Relaxed structures: In0.3125Ga0.6875As/In0.625Al0.375As0.1875P0.8125 on In0.625Al0.375As(001)

Each layer is strained to the substrate's lattice, and an alloy is one quasirandom cell.

Bulk In0.3125Ga0.6875As, strained in its (001) plane (16 As, 11 Ga and 5 In atoms), relaxed in r2SCAN+rVV10:
32
Lattice="8.3835 0 0 0 8.3835 0 0 0 11.3056" pbc="T T T"
In 0.005 4.228 0.706
Ga 4.194 4.23 0.707
In 0.006 8.344 0.705
In 4.188 8.35 0.705
As 6.195 4.303 2.143
As 2.19 4.191 2.203
As 6.289 8.278 2.231
As 2.098 0.004 2.289
Ga 2.114 2.112 3.621
In 6.272 2.118 3.608
Ga 2.114 6.274 3.605
Ga 6.27 6.271 3.604
As 8.37 6.27 4.948
As 4.205 6.286 4.974
As 0.091 2.107 5.051
As 4.101 2.096 5.077
Ga 0.001 4.22 6.356
Ga 4.189 4.222 6.359
Ga 0.001 8.35 6.359
Ga 4.188 8.351 6.363
As 6.271 0.002 7.745
As 6.286 4.189 7.719
As 2.096 4.292 7.669
As 2.107 8.281 7.695
In 2.116 2.111 9.119
Ga 6.269 2.114 9.119
Ga 2.111 6.269 9.1
Ga 6.27 6.27 9.1
As 0.011 6.285 10.401
As 8.285 2.094 10.515
As 4.177 6.196 10.489
As 4.288 2.192 10.603

A superlattice of the two layers (7 Al, 28 As, 15 Ga, 26 In and 20 P atoms), relaxed in r2SCAN:
96
Lattice="8.3835 0 0 0 8.3835 0 0 0 33.6664" pbc="T T T"
In 0.054 0 0.77
In 4.141 0.006 0.771
In 0.032 4.195 0.79
Ga 4.156 4.201 0.78
As 6.189 4.266 2.17
As 6.289 8.311 2.231
As 2.189 4.194 2.299
As 2.098 0.006 2.389
Ga 6.269 6.276 3.586
Ga 2.115 2.116 3.688
In 6.272 2.111 3.654
Ga 2.114 6.273 3.672
As 4.223 6.289 4.991
As 8.352 6.274 4.963
As 0.086 2.106 5.087
As 4.107 2.095 5.115
Ga 4.199 4.226 6.37
Ga 8.376 4.225 6.364
Ga 4.196 8.349 6.377
Ga 8.377 8.348 6.371
As 6.272 0.003 7.75
As 6.287 4.189 7.721
As 2.095 4.295 7.658
As 2.106 8.28 7.689
In 2.115 2.113 9.105
Ga 6.272 2.116 9.108
Ga 2.11 6.269 9.077
Ga 6.272 6.269 9.08
As 4.179 6.195 10.448
As 0.01 6.282 10.365
As 8.284 2.095 10.497
As 4.293 2.194 10.576
In 0.006 4.236 11.975
Ga 4.198 4.239 11.965
In 4.199 8.342 11.959
In 8.382 8.332 11.968
As 2.198 4.197 13.442
As 6.193 4.32 13.4
As 6.287 8.257 13.496
As 2.103 8.381 13.513
Ga 2.123 2.104 14.823
In 6.271 2.12 14.822
Ga 2.121 6.281 14.831
Ga 6.265 6.264 14.892
As 0.103 2.106 16.211
As 0.023 6.268 16.175
As 4.17 6.292 16.224
As 4.096 2.084 16.259
In 0.051 4.192 17.761
In 4.143 4.191 17.772
In 0.009 8.375 17.752
In 4.187 8.376 17.806
P 6.29 4.196 19.12
P 6.302 8.375 19.226
P 2.095 4.114 19.277
As 2.084 0.078 19.364
In 6.286 2.146 20.609
In 6.291 6.233 20.633
Al 2.096 2.186 20.658
In 2.093 6.207 20.729
P 0.097 2.226 21.964
P 4.092 2.221 21.98
P 4.219 6.173 22.125
P 8.355 6.174 22.128
In 8.382 0.058 23.337
In 4.191 0.044 23.358
Al 0.014 4.148 23.381
Al 4.173 4.156 23.394
P 6.295 4.06 24.588
P 2.082 4.177 24.691
P 6.295 0.116 24.766
As 2.084 0 24.885
Al 6.294 2.137 26.005
Al 2.044 6.193 26.037
In 6.332 6.234 25.986
Al 2.088 2.176 26.055
P 4.205 2.137 27.226
P 8.37 2.124 27.251
P 0.098 6.257 27.387
As 4.093 6.253 27.366
In 4.199 0.091 28.745
In 0.005 0.046 28.758
In 0.021 4.141 28.808
In 4.175 4.104 28.834
P 6.278 0.015 30.206
P 6.294 4.178 30.217
As 2.118 0.14 30.322
P 2.091 4.05 30.298
In 2.116 6.23 31.621
In 6.26 6.28 31.639
In 6.277 2.107 31.675
Al 2.108 2.163 31.726
P 0.098 2.106 33.001
P 0.012 6.286 33.019
P 4.096 2.21 33.079
P 4.169 6.186 33.113
